Relaxed structures from a DFT study of these cases:
- tetrakis(tert-butoxo)hafnium adsorbed on a full inhibitor layer of acetylacetone (enol) (bound by Hacac → C5H7O2* + ½ H2; 2.5 per nm²) on bare Ru(0001)
- the reaction [C5H6O2]H* + Hf(OtBu)4 → [C5H6O2]Hf(OtBu)3* + tBuOH (Hf(OtBu)4 = tetrakis(tert-butoxo)hafnium) at a full inhibitor layer of acetylacetone (enol) (bound by Hacac → C5H7O2* + ½ H2; 2.5 per nm²) on bare Ru(0001)
- the reaction Hf(OtBu)4 → C16H35HfO4* + H* (by C-H scission; Hf(OtBu)4 = tetrakis(tert-butoxo)hafnium) at a full inhibitor layer of acetylacetone (enol) (bound by Hacac → C5H7O2* + ½ H2; 2.5 per nm²) on bare Ru(0001)
- the reaction Hf(OtBu)4 → Hf(OtBu)3* + OtBu* (Hf(OtBu)4 = tetrakis(tert-butoxo)hafnium) at a full inhibitor layer of acetylacetone (enol) (bound by Hacac → C5H7O2* + ½ H2; 2.5 per nm²) on bare Ru(0001)
- tetrakis(tert-butoxo)hafnium adsorbed on a full inhibitor layer of acetylacetone (enol) (bound by Hacac → C5H7O2* + ½ H2; 2.5 per nm²), less one molecule per cell, on bare Ru(0001)
- the reaction [C5H6O2]H* + Hf(OtBu)4 → [C5H6O2]Hf(OtBu)3* + tBuOH (Hf(OtBu)4 = tetrakis(tert-butoxo)hafnium) at a full inhibitor layer of acetylacetone (enol) (bound by Hacac → C5H7O2* + ½ H2; 2.5 per nm²), less one molecule per cell, on bare Ru(0001)
- the reaction Hf(OtBu)4 → C16H35HfO4* + H* (by C-H scission; Hf(OtBu)4 = tetrakis(tert-butoxo)hafnium) at a full inhibitor layer of acetylacetone (enol) (bound by Hacac → C5H7O2* + ½ H2; 2.5 per nm²), less one molecule per cell, on bare Ru(0001)
- the reaction Hf(OtBu)4 → Hf(OtBu)3* + OtBu* (Hf(OtBu)4 = tetrakis(tert-butoxo)hafnium) at a full inhibitor layer of acetylacetone (enol) (bound by Hacac → C5H7O2* + ½ H2; 2.5 per nm²), less one molecule per cell, on bare Ru(0001)

They can include metastable forms and reference structures, such as a clean host or a free molecule. Learned potentials proposed many of the starting structures, and made any amorphous part.

A slab (C36H64HfO12Ru100), relaxed in r2SCAN+rVV10 with the first 50 atoms held:
213
Lattice="13.485 0 0 -6.7425 11.6784 0 0 0 32.5" pbc="T T F"
Ru 0 1.557 6
Ru 2.697 1.557 6
Ru 5.394 1.557 6
Ru 8.091 1.557 6
Ru 10.788 1.557 6
Ru -1.349 3.893 6
Ru 1.348 3.893 6
Ru 4.045 3.893 6
Ru 6.742 3.893 6
Ru 9.439 3.893 6
Ru -2.697 6.229 6
Ru 0 6.229 6
Ru 2.697 6.229 6
Ru 5.394 6.229 6
Ru 8.091 6.229 6
Ru -4.046 8.564 6
Ru -1.349 8.564 6
Ru 1.348 8.564 6
Ru 4.045 8.564 6
Ru 6.742 8.564 6
Ru -5.394 10.9 6
Ru -2.697 10.9 6
Ru 0 10.9 6
Ru 2.697 10.9 6
Ru 5.394 10.9 6
Ru 1.348 0.779 8.126
Ru 4.045 0.779 8.126
Ru 6.742 0.779 8.126
Ru 9.439 0.779 8.126
Ru 12.136 0.779 8.126
Ru 0 3.114 8.126
Ru 2.697 3.114 8.126
Ru 5.394 3.114 8.126
Ru 8.091 3.114 8.126
Ru 10.788 3.114 8.126
Ru -1.349 5.45 8.126
Ru 1.348 5.45 8.126
Ru 4.045 5.45 8.126
Ru 6.742 5.45 8.126
Ru 9.439 5.45 8.126
Ru -2.697 7.786 8.126
Ru 0 7.786 8.126
Ru 2.697 7.786 8.126
Ru 5.394 7.786 8.126
Ru 8.091 7.786 8.126
Ru -4.046 10.121 8.126
Ru -1.349 10.121 8.126
Ru 1.348 10.121 8.126
Ru 4.045 10.121 8.126
Ru 6.742 10.121 8.126
Ru 5.393 1.56 10.245
Ru -1.342 3.895 10.249
Ru 1.355 3.896 10.242
Ru 4.042 3.895 10.239
Ru 2.709 6.223 10.245
Ru 5.397 6.227 10.239
Ru -1.353 8.567 10.249
Ru 1.352 8.572 10.245
Ru 0.011 10.915 10.238
Ru 2.716 10.904 10.221
Ru 2.689 1.548 10.253
Ru 0 1.552 10.254
Ru 8.102 1.553 10.259
Ru 10.787 1.551 10.253
Ru 6.749 3.898 10.256
Ru 9.44 3.899 10.256
Ru -2.708 6.229 10.251
Ru 0.01 6.221 10.257
Ru 8.091 6.241 10.259
Ru -4.053 8.553 10.259
Ru 4.044 8.557 10.273
Ru 6.744 8.566 10.283
Ru -5.403 10.902 10.259
Ru -2.704 10.906 10.254
Ru 5.384 10.904 10.256
Ru 1.333 0.792 12.337
Ru 4.029 0.825 12.316
Ru 6.702 0.786 12.291
Ru 12.146 0.767 12.285
Ru -0.005 3.109 12.271
Ru 2.696 3.12 12.263
Ru 5.4 3.117 12.257
Ru 8.09 3.114 12.316
Ru 10.84 3.105 12.278
Ru -1.329 5.433 12.271
Ru 6.748 5.429 12.279
Ru -2.653 7.774 12.297
Ru -0.013 7.79 12.252
Ru 2.672 7.809 12.301
Ru 5.375 7.772 12.329
Ru -4.032 10.117 12.287
Ru -1.344 10.129 12.259
Ru 1.313 10.106 12.303
Ru 4.067 10.13 12.289
Ru 6.683 10.142 12.306
Ru 9.477 5.424 12.352
Ru 1.304 5.461 12.366
Ru 8.061 7.824 12.439
Ru 9.496 0.801 12.457
Ru 4.095 5.376 12.45
O 6.795 0.655 14.399
C 9.414 1.733 14.444
C 4.797 5.821 14.443
C 2.306 6.26 14.449
O 2.561 7.571 14.401
O -2.774 7.713 14.417
C 8.184 8.987 14.436
O -4.133 9.77 14.443
C 0.797 10.072 14.42
C 1.068 11.473 14.434
O 1.48 0.953 14.476
C 3.863 0.998 14.491
O 8.315 2.636 14.499
H 11.089 3.148 14.529
C 3.446 5.364 14.529
C 9.788 5.52 14.522
C 0.971 5.782 14.534
C -3.863 6.937 14.47
O 5.042 7.222 14.531
H -3.382 9.065 14.525
H 6.7 10.599 14.511
H -2.773 11.587 14.547
C 9.149 0.333 14.561
H 7.516 2.013 14.577
H 6.854 5.089 14.594
H 4.104 7.609 14.598
C 8.332 7.58 14.586
H -0.237 9.817 14.669
H -2.699 5.224 14.838
H 0.219 6.522 14.801
H 1.53 9.394 14.844
H 3.262 4.375 14.933
C 2.582 1.4 14.999
H 4.696 1.481 14.994
H 0.813 4.797 14.96
H 8.995 4.939 14.984
H 7.516 7.035 15.041
H 3.175 11.366 14.97
C 10.638 2.307 15.084
H 5.611 3.967 15.13
C 5.881 5.026 15.109
C 7.044 9.714 15.078
H 11.404 1.538 15.168
H 6.206 9.042 15.238
H 0.383 1.754 15.282
O 0.125 2.392 16.022
H 7.397 10.117 16.036
C 2.477 2.302 16.104
H 10.4 2.692 16.083
H 6.031 5.382 16.138
H -1.235 7.532 16.419
H 4.212 9.123 16.359
H -2.513 9.771 16.514
H 3.384 2.62 16.599
C 1.273 2.758 16.574
H 0.304 8.393 16.607
H 2.564 9.703 16.652
H -0.971 10.632 16.684
H 5.953 1.637 16.958
H 8.383 2.208 17.06
C -0.527 7.935 17.147
C 3.432 9.23 17.116
H 5.152 11.4 17.08
C -1.768 10.122 17.231
H 10.233 0.288 17.341
H 0.562 4.576 17.396
H 3.135 8.233 17.451
H 5.509 3.206 17.671
C 1.125 3.696 17.715
H 8.02 3.803 17.735
H -0.128 7.117 17.752
C 4.338 11.46 17.809
C 5.79 2.174 17.896
H -2.246 10.85 17.891
C 8.221 2.759 17.988
C -1.204 8.963 18.047
H 2.093 4.007 18.102
H -3.07 7.878 18.215
H 5.908 9.222 18.329
C 3.915 10.074 18.29
H 4.965 1.694 18.427
H 0.551 3.219 18.513
H 9.133 2.712 18.588
H 11.416 0.388 18.653
C 7.056 2.137 18.748
C -2.306 8.304 18.869
O -0.232 9.478 18.942
O 7.374 0.785 19.003
C 5.067 9.378 19.009
O 2.847 10.227 19.203
H 4.74 8.407 19.388
H -1.89 7.503 19.484
H -2.78 9.036 19.527
Hf 1.036 10.716 19.68
H 6.574 3.895 19.928
H 5.406 9.981 19.853
C 6.831 2.844 20.081
H 6.017 2.362 20.625
H 7.733 2.793 20.693
O 0.893 10.697 21.602
H -1.735 10.499 21.867
H -0.352 8.426 22.127
H 5.57 0.358 22.552
C -1.208 10.956 22.708
C 0.209 10.397 22.804
H 1.195 8.486 22.99
C 0.177 8.88 22.968
H -1.775 10.755 23.62
H 7.757 0.454 23.799
H -0.328 8.594 23.893
H 1.992 10.668 23.987
C 0.971 11.052 23.95
H 0.487 10.852 24.908

A slab (C36H64HfO12Ru100), relaxed in r2SCAN+rVV10 with the first 50 atoms held:
213
Lattice="13.485 0 0 -6.7425 11.6784 0 0 0 32.5" pbc="T T F"
Ru 0 1.557 6
Ru 2.697 1.557 6
Ru 5.394 1.557 6
Ru 8.091 1.557 6
Ru 10.788 1.557 6
Ru -1.349 3.893 6
Ru 1.348 3.893 6
Ru 4.045 3.893 6
Ru 6.742 3.893 6
Ru 9.439 3.893 6
Ru -2.697 6.229 6
Ru 0 6.229 6
Ru 2.697 6.229 6
Ru 5.394 6.229 6
Ru 8.091 6.229 6
Ru -4.046 8.564 6
Ru -1.349 8.564 6
Ru 1.348 8.564 6
Ru 4.045 8.564 6
Ru 6.742 8.564 6
Ru -5.394 10.9 6
Ru -2.697 10.9 6
Ru 0 10.9 6
Ru 2.697 10.9 6
Ru 5.394 10.9 6
Ru 1.348 0.779 8.126
Ru 4.045 0.779 8.126
Ru 6.742 0.779 8.126
Ru 9.439 0.779 8.126
Ru 12.136 0.779 8.126
Ru 0 3.114 8.126
Ru 2.697 3.114 8.126
Ru 5.394 3.114 8.126
Ru 8.091 3.114 8.126
Ru 10.788 3.114 8.126
Ru -1.349 5.45 8.126
Ru 1.348 5.45 8.126
Ru 4.045 5.45 8.126
Ru 6.742 5.45 8.126
Ru 9.439 5.45 8.126
Ru -2.697 7.786 8.126
Ru 0 7.786 8.126
Ru 2.697 7.786 8.126
Ru 5.394 7.786 8.126
Ru 8.091 7.786 8.126
Ru -4.046 10.121 8.126
Ru -1.349 10.121 8.126
Ru 1.348 10.121 8.126
Ru 4.045 10.121 8.126
Ru 6.742 10.121 8.126
Ru 2.682 1.558 10.238
Ru 5.398 1.562 10.238
Ru 1.356 3.896 10.244
Ru -2.707 6.226 10.249
Ru 2.708 6.22 10.246
Ru 5.398 6.227 10.239
Ru -1.348 8.566 10.249
Ru 1.351 8.574 10.247
Ru -2.699 10.892 10.243
Ru 0.014 10.911 10.238
Ru 2.716 10.904 10.227
Ru 10.784 1.55 10.255
Ru -0.001 1.554 10.251
Ru 8.103 1.552 10.261
Ru -1.342 3.891 10.254
Ru 4.032 3.899 10.25
Ru 6.751 3.897 10.257
Ru 9.441 3.897 10.257
Ru 0.011 6.217 10.26
Ru 8.093 6.24 10.26
Ru -4.051 8.554 10.255
Ru 4.044 8.558 10.269
Ru 6.746 8.564 10.277
Ru -5.401 10.902 10.258
Ru 5.381 10.902 10.252
Ru 5.412 3.126 12.248
Ru 1.31 0.779 12.324
Ru 4.036 0.793 12.274
Ru 6.699 0.787 12.284
Ru 12.137 0.772 12.285
Ru 2.727 3.046 12.336
Ru -0.011 3.105 12.275
Ru 8.093 3.114 12.319
Ru 10.844 3.101 12.279
Ru -1.328 5.429 12.272
Ru 6.751 5.431 12.28
Ru -2.649 7.777 12.29
Ru -0.005 7.781 12.254
Ru 2.673 7.814 12.298
Ru 5.377 7.779 12.319
Ru -4.023 10.119 12.284
Ru -1.344 10.133 12.26
Ru 1.302 10.108 12.315
Ru 4.064 10.135 12.289
Ru 6.683 10.138 12.301
Ru 4.092 5.393 12.446
Ru 9.483 5.425 12.351
Ru 1.31 5.459 12.366
Ru 8.074 7.821 12.427
Ru 9.487 0.807 12.477
H 3.985 0.886 14.136
C 3.543 1.962 14.171
O 6.721 0.678 14.394
O 1.431 0.933 14.448
C 4.833 5.891 14.421
O 2.572 7.609 14.399
O -2.737 7.719 14.401
C 8.229 9.005 14.428
O -4.097 9.793 14.44
C 0.716 10.086 14.433
H 6.714 10.594 14.423
C 0.987 11.487 14.443
C 9.357 1.729 14.475
O 8.265 2.643 14.5
H 6.904 5.182 14.524
C 3.49 5.422 14.532
C 9.814 5.532 14.518
C 1.011 5.794 14.546
C 2.337 6.296 14.454
C -3.827 6.949 14.462
O 5.06 7.294 14.499
H -3.341 9.104 14.53
C 9.071 0.335 14.575
H 7.459 2.03 14.578
C 8.371 7.599 14.576
H 4.119 7.671 14.58
H 4.282 2.542 14.728
H 10.988 3.157 14.681
H -0.324 9.834 14.667
H -2.673 5.231 14.832
H 0.247 6.524 14.815
C 2.289 1.814 14.873
H 3.322 4.433 14.931
H 1.441 9.421 14.893
H 0.881 4.811 14.99
H 9.019 4.959 14.987
H 7.554 7.06 15.034
C 7.067 9.727 15.022
H 3.076 11.368 15.02
H 5.697 4.068 15.14
C 5.945 5.127 15.07
H 11.333 1.522 15.238
C 10.555 2.279 15.18
H 6.236 9.049 15.178
H 0.304 1.023 15.551
H 3.661 9.469 15.899
H -1.823 11.307 15.931
H 7.377 10.171 15.977
C 1.994 2.522 16.079
H 6.129 5.516 16.08
H 10.269 2.581 16.196
O -0.049 1.394 16.418
H -3.533 11.185 16.381
H 2.721 3.216 16.479
H -1.438 8.882 16.583
H 8.06 3.742 16.72
C 0.854 2.29 16.799
C -2.532 11.4 16.758
H 1.736 8.2 16.897
H 4.864 8.674 16.921
C 4.162 9.509 16.869
H 4.722 10.445 16.94
H 4.236 0.754 17.112
H 5.717 2.768 17.052
H -3.129 8.695 17.068
C -2.138 9.005 17.411
C 8.098 3.992 17.781
C 2.277 8.17 17.844
H -0.438 3.516 17.942
H 7.774 5.027 17.916
H 2.89 7.264 17.859
C -2.153 10.453 17.888
O 2.306 10.563 17.926
C 3.143 9.42 17.997
C 0.513 2.99 18.062
C 5.771 3.093 18.094
H 9.135 3.91 18.116
H 5.366 4.105 18.173
H -1.83 8.343 18.224
H 1.284 3.704 18.343
O -0.849 10.789 18.325
O 7.701 1.716 18.355
C 7.22 3.03 18.575
H 5.148 2.421 18.691
H 1.552 8.111 18.661
H -4.13 10.378 18.775
Hf 0.854 11.51 18.799
H 0.376 2.264 18.867
C -3.106 10.621 19.068
C 3.858 9.421 19.347
H 4.515 8.554 19.444
H 4.459 10.327 19.45
H -3.084 11.654 19.424
H -2.815 9.963 19.89
C 7.297 3.341 20.067
H 3.129 9.4 20.16
H 6.947 4.354 20.277
H 8.327 3.247 20.417
H 6.68 2.637 20.63
O 1.02 11.297 20.701
H -0.451 9.166 21.206
H 1.237 8.817 21.617
H -1.416 11.454 21.683
C 0.344 9.362 21.928
C 0.635 10.859 21.991
H 6.34 1.019 22.442
C -0.616 11.627 22.406
H 2.686 10.618 22.617
H 0.03 8.982 22.902
C 1.789 11.147 22.945
H 8.748 0.538 22.955
H -0.964 11.311 23.391
H 1.546 10.828 23.96

A slab (C20H28O8Ru100), relaxed in r2SCAN+rVV10 with the first 50 atoms held:
156
Lattice="13.485 0 0 -6.7425 11.6784 0 0 0 27.5" pbc="T T F"
Ru 0 1.557 6
Ru 2.697 1.557 6
Ru 5.394 1.557 6
Ru 8.091 1.557 6
Ru 10.788 1.557 6
Ru -1.349 3.893 6
Ru 1.348 3.893 6
Ru 4.045 3.893 6
Ru 6.742 3.893 6
Ru 9.439 3.893 6
Ru -2.697 6.229 6
Ru 0 6.229 6
Ru 2.697 6.229 6
Ru 5.394 6.229 6
Ru 8.091 6.229 6
Ru -4.046 8.564 6
Ru -1.349 8.564 6
Ru 1.348 8.564 6
Ru 4.045 8.564 6
Ru 6.742 8.564 6
Ru -5.394 10.9 6
Ru -2.697 10.9 6
Ru 0 10.9 6
Ru 2.697 10.9 6
Ru 5.394 10.9 6
Ru 1.348 0.779 8.126
Ru 4.045 0.779 8.126
Ru 6.742 0.779 8.126
Ru 9.439 0.779 8.126
Ru 12.136 0.779 8.126
Ru 0 3.114 8.126
Ru 2.697 3.114 8.126
Ru 5.394 3.114 8.126
Ru 8.091 3.114 8.126
Ru 10.788 3.114 8.126
Ru -1.349 5.45 8.126
Ru 1.348 5.45 8.126
Ru 4.045 5.45 8.126
Ru 6.742 5.45 8.126
Ru 9.439 5.45 8.126
Ru -2.697 7.786 8.126
Ru 0 7.786 8.126
Ru 2.697 7.786 8.126
Ru 5.394 7.786 8.126
Ru 8.091 7.786 8.126
Ru -4.046 10.121 8.126
Ru -1.349 10.121 8.126
Ru 1.348 10.121 8.126
Ru 4.045 10.121 8.126
Ru 6.742 10.121 8.126
Ru 0 1.554 10.25
Ru 2.682 1.557 10.238
Ru 5.398 1.561 10.238
Ru 1.357 3.895 10.245
Ru 2.709 6.22 10.247
Ru 5.397 6.227 10.239
Ru -1.349 8.565 10.25
Ru 1.352 8.573 10.246
Ru -2.7 10.89 10.243
Ru 0.014 10.911 10.237
Ru 2.715 10.903 10.225
Ru 8.103 1.551 10.261
Ru 10.785 1.55 10.254
Ru -1.343 3.891 10.253
Ru 4.032 3.899 10.252
Ru 6.751 3.896 10.257
Ru 9.441 3.897 10.256
Ru -2.707 6.228 10.25
Ru 0.011 6.217 10.259
Ru 8.093 6.241 10.261
Ru -4.051 8.554 10.257
Ru 4.044 8.557 10.27
Ru 6.746 8.563 10.277
Ru -5.401 10.9 10.259
Ru 5.381 10.902 10.251
Ru 5.413 3.124 12.249
Ru 1.31 0.779 12.323
Ru 4.036 0.793 12.274
Ru 6.7 0.783 12.283
Ru 12.138 0.772 12.283
Ru 2.728 3.046 12.334
Ru -0.01 3.105 12.274
Ru 8.092 3.113 12.32
Ru 10.844 3.102 12.278
Ru -1.328 5.43 12.272
Ru 6.752 5.43 12.28
Ru -2.65 7.778 12.296
Ru -0.005 7.78 12.253
Ru 2.675 7.814 12.299
Ru 5.379 7.778 12.321
Ru -4.025 10.119 12.289
Ru -1.344 10.132 12.259
Ru 1.302 10.106 12.314
Ru 4.064 10.135 12.287
Ru 6.683 10.139 12.302
Ru 9.48 5.424 12.351
Ru 1.31 5.46 12.364
Ru 8.073 7.821 12.424
Ru 9.489 0.808 12.476
Ru 4.097 5.391 12.45
H 3.999 0.859 14.143
C 3.555 1.933 14.177
O 6.724 0.665 14.389
O 1.426 0.934 14.445
C 4.834 5.884 14.437
O 2.584 7.613 14.405
O -2.746 7.731 14.413
C 0.722 10.074 14.433
H 6.67 10.576 14.432
C 0.992 11.475 14.438
C 9.354 1.727 14.467
O 8.258 2.635 14.505
C 3.489 5.42 14.533
C 9.801 5.544 14.516
C 1.013 5.802 14.539
C 2.341 6.301 14.454
C -3.836 6.963 14.465
O 5.063 7.287 14.51
C 8.224 9.022 14.454
H -3.349 9.115 14.541
O -4.103 9.806 14.458
C 9.076 0.328 14.569
H 7.454 2.016 14.57
H 10.986 3.158 14.647
H 6.895 5.149 14.558
C 8.362 7.614 14.578
H 4.119 7.665 14.582
H 4.293 2.517 14.729
H -0.317 9.824 14.674
H -2.687 5.242 14.831
H 0.252 6.534 14.808
C 2.3 1.795 14.878
H 3.312 4.431 14.927
H 1.449 9.408 14.886
H 0.881 4.82 14.985
H 9.006 4.971 14.986
H 7.541 7.07 15.021
H 3.089 11.357 14.998
C 5.937 5.114 15.103
C 7.058 9.74 15.052
H 11.327 1.54 15.248
C 10.548 2.293 15.165
H 5.673 4.06 15.187
H 6.245 9.051 15.254
H 0.284 1.071 15.519
H 7.39 10.223 15.978
C 2.012 2.508 16.083
H 6.119 5.518 16.108
H 10.26 2.631 16.168
O -0.08 1.463 16.374
H 2.752 3.182 16.491
C 0.847 2.324 16.775
H -0.44 3.579 17.889
C 0.501 3.041 18.028
H 1.279 3.745 18.313
H 0.343 2.326 18.838

A slab (C36H64HfO12Ru100), relaxed in r2SCAN+rVV10 with the first 50 atoms held:
213
Lattice="13.485 0 0 -6.7425 11.6784 0 0 0 32.5" pbc="T T F"
Ru 0 1.557 6
Ru 2.697 1.557 6
Ru 5.394 1.557 6
Ru 8.091 1.557 6
Ru 10.788 1.557 6
Ru -1.349 3.893 6
Ru 1.348 3.893 6
Ru 4.045 3.893 6
Ru 6.742 3.893 6
Ru 9.439 3.893 6
Ru -2.697 6.229 6
Ru 0 6.229 6
Ru 2.697 6.229 6
Ru 5.394 6.229 6
Ru 8.091 6.229 6
Ru -4.046 8.564 6
Ru -1.349 8.564 6
Ru 1.348 8.564 6
Ru 4.045 8.564 6
Ru 6.742 8.564 6
Ru -5.394 10.9 6
Ru -2.697 10.9 6
Ru 0 10.9 6
Ru 2.697 10.9 6
Ru 5.394 10.9 6
Ru 1.348 0.779 8.126
Ru 4.045 0.779 8.126
Ru 6.742 0.779 8.126
Ru 9.439 0.779 8.126
Ru 12.136 0.779 8.126
Ru 0 3.114 8.126
Ru 2.697 3.114 8.126
Ru 5.394 3.114 8.126
Ru 8.091 3.114 8.126
Ru 10.788 3.114 8.126
Ru -1.349 5.45 8.126
Ru 1.348 5.45 8.126
Ru 4.045 5.45 8.126
Ru 6.742 5.45 8.126
Ru 9.439 5.45 8.126
Ru -2.697 7.786 8.126
Ru 0 7.786 8.126
Ru 2.697 7.786 8.126
Ru 5.394 7.786 8.126
Ru 8.091 7.786 8.126
Ru -4.046 10.121 8.126
Ru -1.349 10.121 8.126
Ru 1.348 10.121 8.126
Ru 4.045 10.121 8.126
Ru 6.742 10.121 8.126
Ru 2.675 1.56 10.237
Ru 5.404 1.556 10.225
Ru -1.353 3.887 10.221
Ru 4.03 3.894 10.245
Ru 6.747 3.895 10.244
Ru 2.716 6.219 10.236
Ru 5.399 6.221 10.232
Ru 1.344 8.572 10.247
Ru -2.692 10.878 10.244
Ru 0.014 10.897 10.248
Ru 2.71 10.898 10.235
Ru 0.007 1.553 10.276
Ru 8.094 1.554 10.251
Ru 10.788 1.561 10.261
Ru 1.351 3.883 10.263
Ru 9.436 3.9 10.254
Ru -2.71 6.236 10.264
Ru 0.01 6.221 10.253
Ru 8.089 6.247 10.251
Ru -4.046 8.548 10.261
Ru -1.348 8.571 10.263
Ru 4.04 8.555 10.268
Ru 6.751 8.563 10.282
Ru -5.41 10.904 10.263
Ru 5.399 10.89 10.272
Ru 4.041 0.796 12.225
Ru 5.442 3.119 12.249
Ru 6.724 0.815 12.301
Ru 9.434 0.796 12.292
Ru 12.141 0.76 12.297
Ru 2.733 3.048 12.321
Ru -0.049 3.118 12.307
Ru 8.082 3.127 12.272
Ru 10.819 3.128 12.293
Ru -1.327 5.442 12.26
Ru 6.748 5.406 12.269
Ru 9.43 5.431 12.349
Ru 1.317 5.456 12.317
Ru -2.634 7.771 12.327
Ru -0.014 7.773 12.258
Ru 2.665 7.777 12.287
Ru 5.376 7.757 12.321
Ru -4.046 10.121 12.283
Ru -1.369 10.136 12.342
Ru 4.067 10.102 12.296
Ru 6.711 10.114 12.297
Ru 1.357 0.769 12.362
Ru 1.385 10.098 12.409
Ru 4.104 5.373 12.456
Ru 8.044 7.835 12.485
H 4.222 0.963 14.028
O -1.542 3.434 14.041
C 3.717 2.01 14.091
H 11.359 0.831 14.276
O 9.12 0.453 14.436
O 6.666 0.581 14.435
C 0.935 5.723 14.44
C 2.266 6.214 14.383
C 9.452 6.853 14.445
O 2.499 7.531 14.377
C 8.079 8.969 14.43
C 2.313 10.729 14.424
H 8.131 0.746 14.527
C 3.414 5.346 14.507
C 9.586 5.439 14.507
C 4.766 5.807 14.462
O 4.999 7.216 14.547
O -4.245 9.789 14.473
C 1.033 10.138 14.55
H 4.429 10.147 14.491
C -1.424 10.266 14.521
C -0.169 10.926 14.45
O 1.684 0.912 14.574
H -0.364 1.201 14.561
H 4.498 2.594 14.586
O -2.847 7.585 14.634
H 4.058 7.583 14.571
C 8.217 7.56 14.621
H -3.481 9.175 14.571
H 6.662 10.602 14.637
H 0.186 6.457 14.731
H -2.904 5.075 14.761
H 6.807 5.16 14.828
H 3.221 4.358 14.898
H 0.778 4.739 14.862
H 0.967 9.131 14.939
H -1.353 9.264 14.939
H -2.249 10.852 14.9
C 12.114 1.243 14.975
C 2.593 1.748 14.956
H 9.608 2.714 14.952
H 8.779 4.881 14.966
H 7.373 7.035 15.044
C 6.962 9.672 15.14
C 3.511 10.145 15.107
H 5.59 3.981 15.238
C 5.801 5.049 15.241
H 6.104 9.014 15.239
C 11.754 2.686 15.261
H 3.305 9.134 15.435
C 10.318 2.78 15.779
H 12.076 0.614 15.866
H 0.232 3.194 16.001
H 3.736 10.769 15.977
H 1.005 0.577 16.06
H 7.316 9.957 16.139
C 2.582 2.271 16.293
C -0.809 3.286 16.304
H 10.159 3.709 16.321
H 5.804 5.404 16.279
H -1.037 4.345 16.438
H 10.123 1.951 16.462
H 3.324 3.009 16.567
Hf -2.52 7.207 16.686
H 1.829 5.777 16.806
H -3.211 11.289 16.782
H 1.545 8.194 16.878
O 0.941 0.758 17.041
O -0.695 6.745 17.05
C 1.796 1.753 17.276
H -0.941 2.778 17.263
H 7.287 6.442 17.275
H -1.523 11.093 17.284
H 8.026 4.042 17.412
O 9.849 5.956 17.621
O -2.788 8.823 17.634
C -2.55 11.19 17.643
H 0.847 4.715 17.821
C 1.35 5.679 17.779
C 1.055 8.156 17.853
H 0.333 8.973 17.906
C 0.359 6.81 18.019
H -5.063 10.099 18.054
H 4.12 0.422 18.241
C 7.649 6.606 18.289
C 8.407 4.225 18.419
H 7.951 7.649 18.375
C -2.942 9.975 18.466
H 9.256 3.561 18.589
H 2.122 5.705 18.552
C 8.827 5.681 18.574
H 1.813 8.303 18.626
C 1.823 2.202 18.69
H 2.539 3.008 18.834
C -4.395 10.047 18.913
H 0.83 2.549 18.989
H 6.827 6.422 18.985
H 7.621 3.978 19.136
H 2.079 1.369 19.349
C -0.265 6.644 19.4
H -0.993 9.767 19.4
H -0.75 5.667 19.466
H -4.647 9.176 19.518
H -4.561 10.937 19.522
H -1.013 7.414 19.581
C -2.041 9.851 19.689
C 9.394 5.932 19.966
H -3.751 6.967 20.051
H 10.245 5.274 20.151
H 0.495 6.708 20.182
H -2.315 8.98 20.287
H -2.151 10.738 20.315
H 8.64 5.75 20.734
